Relaxed structures: Ni(111) on Sr-ended SrZrO3(101) (orthorhombic perovskite structure)

The metal film is strained to fit the substrate, and the learned potential PET-MAD placed it. DFT then relaxed the substrate's upper half and the film's two nearest planes, with the rest of the film rigid.

The substrate's slab alone (48 O, 16 Sr and 16 Zr atoms), relaxed in r2SCAN+rVV10:
80
Lattice="0 -8.1875 0 16.4056 0 0 0 0 26.2371" pbc="T T F"
O 4.224 -6.146 5.5
O 12.426 -6.146 5.5
O 2.16 -3.95 5.731
O 10.363 -3.95 5.731
O 8.1 -2.052 5.691
O 16.303 -2.052 5.691
O 2.164 -0.163 5.724
O 10.367 -0.163 5.724
Zr 4.196 -8.124 5.964
Zr 12.399 -8.124 5.964
Zr 4.192 -4.167 5.963
Zr 12.395 -4.167 5.963
Zr 0.12 -4.082 5.985
Zr 8.323 -4.082 5.985
Zr 0.126 -0.016 5.985
Zr 8.329 -0.016 5.985
O 4.343 -2.051 6.148
O 12.546 -2.051 6.148
O 0.217 -6.143 6.199
O 8.42 -6.143 6.199
O 6.255 -8.082 6.282
O 14.457 -8.082 6.282
O 6.255 -4.208 6.287
O 14.458 -4.208 6.287
Sr 2.253 -2.051 7.576
Sr 10.456 -2.051 7.576
Sr 6.393 -2.047 7.815
Sr 14.596 -2.047 7.815
O 3.889 -7.863 7.914
O 12.092 -7.863 7.914
O 3.889 -4.418 7.914
O 12.092 -4.418 7.914
O 0.383 -3.769 7.916
O 8.586 -3.769 7.916
O 0.383 -0.325 7.916
O 8.586 -0.325 7.916
Sr 6.082 -6.141 8.014
Sr 14.284 -6.141 8.014
Sr 2.035 -6.141 8.07
Sr 10.238 -6.141 8.07
O 7.948 -6.14 9.675
O 16.151 -6.14 9.675
O 3.722 -2.046 9.722
O 11.924 -2.046 9.722
O 6.225 -3.711 9.775
O 14.428 -3.711 9.775
O 6.225 -0.382 9.774
O 14.428 -0.382 9.774
Zr 4.165 -8.186 10.015
Zr 12.368 -8.186 10.015
Zr 0.083 -4.069 10.03
Zr 4.166 -4.094 10.015
Zr 8.286 -4.069 10.03
Zr 12.369 -4.094 10.015
Zr 0.083 -0.024 10.031
Zr 8.286 -0.024 10.031
O 2.116 -7.762 10.214
O 10.319 -7.762 10.214
O 4.606 -6.14 10.169
O 12.809 -6.14 10.169
O 2.116 -4.516 10.215
O 10.319 -4.516 10.215
O 0.362 -2.046 10.442
O 8.565 -2.046 10.442
Sr 2.435 -2.048 11.838
Sr 6.214 -2.046 11.777
Sr 10.638 -2.048 11.838
Sr 14.417 -2.046 11.777
Sr 6.317 -6.14 11.894
Sr 14.52 -6.14 11.894
O 8.085 -7.814 12.032
O 16.287 -7.814 12.032
Sr 1.788 -6.14 11.983
Sr 9.99 -6.14 11.983
O 8.084 -4.464 12.033
O 16.287 -4.464 12.033
O 4.311 -3.724 12.006
O 12.514 -3.724 12.006
O 4.31 -0.369 12.006
O 12.513 -0.369 12.006

The strained film alone (112 Ni atoms), relaxed in r2SCAN+rVV10:
112
Lattice="0 -8.1875 0 16.4056 0 0 0 0 26.2371" pbc="T T F"
Ni 0.681 -7.753 14.209
Ni 3.025 -7.753 14.209
Ni 5.369 -7.753 14.209
Ni 7.712 -7.753 14.209
Ni 10.056 -7.753 14.209
Ni 12.399 -7.753 14.209
Ni 14.743 -7.753 14.209
Ni 1.853 -5.706 14.209
Ni 4.197 -5.706 14.209
Ni 6.54 -5.706 14.209
Ni 8.884 -5.706 14.209
Ni 11.228 -5.706 14.209
Ni 13.571 -5.706 14.209
Ni 15.915 -5.706 14.209
Ni 0.681 -3.659 14.209
Ni 3.025 -3.659 14.209
Ni 5.369 -3.659 14.209
Ni 7.712 -3.659 14.209
Ni 10.056 -3.659 14.209
Ni 12.399 -3.659 14.209
Ni 14.743 -3.659 14.209
Ni 1.853 -1.613 14.209
Ni 4.197 -1.613 14.209
Ni 6.54 -1.613 14.209
Ni 8.884 -1.613 14.209
Ni 11.228 -1.613 14.209
Ni 13.571 -1.613 14.209
Ni 15.915 -1.613 14.209
Ni 0.681 -6.389 16.243
Ni 3.025 -6.389 16.243
Ni 5.368 -6.389 16.243
Ni 7.712 -6.389 16.243
Ni 10.056 -6.389 16.243
Ni 12.399 -6.389 16.243
Ni 14.743 -6.389 16.243
Ni 1.853 -4.342 16.243
Ni 4.196 -4.342 16.243
Ni 6.54 -4.342 16.243
Ni 8.884 -4.342 16.243
Ni 11.227 -4.342 16.243
Ni 13.571 -4.342 16.243
Ni 15.915 -4.342 16.243
Ni 0.681 -2.295 16.243
Ni 3.025 -2.295 16.243
Ni 5.368 -2.295 16.243
Ni 7.712 -2.295 16.243
Ni 10.056 -2.295 16.243
Ni 12.399 -2.295 16.243
Ni 14.743 -2.295 16.243
Ni 1.853 -0.248 16.243
Ni 4.196 -0.248 16.243
Ni 6.54 -0.248 16.243
Ni 8.884 -0.248 16.243
Ni 11.227 -0.248 16.243
Ni 13.571 -0.248 16.243
Ni 15.915 -0.248 16.243
Ni 1.852 -7.067 18.291
Ni 4.196 -7.067 18.291
Ni 6.539 -7.067 18.291
Ni 8.883 -7.067 18.291
Ni 11.227 -7.067 18.291
Ni 13.57 -7.067 18.291
Ni 15.914 -7.067 18.291
Ni 0.68 -5.02 18.291
Ni 3.024 -5.02 18.291
Ni 5.368 -5.02 18.291
Ni 7.711 -5.02 18.291
Ni 10.055 -5.02 18.291
Ni 12.399 -5.02 18.291
Ni 14.742 -5.02 18.291
Ni 1.852 -2.974 18.291
Ni 4.196 -2.974 18.291
Ni 6.539 -2.974 18.291
Ni 8.883 -2.974 18.291
Ni 11.227 -2.974 18.291
Ni 13.57 -2.974 18.291
Ni 15.914 -2.974 18.291
Ni 0.68 -0.927 18.291
Ni 3.024 -0.927 18.291
Ni 5.368 -0.927 18.291
Ni 7.711 -0.927 18.291
Ni 10.055 -0.927 18.291
Ni 12.399 -0.927 18.291
Ni 14.742 -0.927 18.291
Ni 0.68 -7.75 20.293
Ni 3.024 -7.75 20.293
Ni 5.368 -7.75 20.293
Ni 7.711 -7.75 20.293
Ni 10.055 -7.75 20.293
Ni 12.399 -7.75 20.293
Ni 14.742 -7.75 20.293
Ni 1.852 -5.703 20.293
Ni 4.196 -5.703 20.293
Ni 6.539 -5.703 20.293
Ni 8.883 -5.703 20.293
Ni 11.227 -5.703 20.293
Ni 13.57 -5.703 20.293
Ni 15.914 -5.703 20.293
Ni 0.68 -3.656 20.293
Ni 3.024 -3.656 20.293
Ni 5.368 -3.656 20.293
Ni 7.711 -3.656 20.293
Ni 10.055 -3.656 20.293
Ni 12.399 -3.656 20.293
Ni 14.742 -3.656 20.293
Ni 1.852 -1.609 20.293
Ni 4.196 -1.609 20.293
Ni 6.539 -1.609 20.293
Ni 8.883 -1.609 20.293
Ni 11.227 -1.609 20.293
Ni 13.57 -1.609 20.293
Ni 15.914 -1.609 20.293
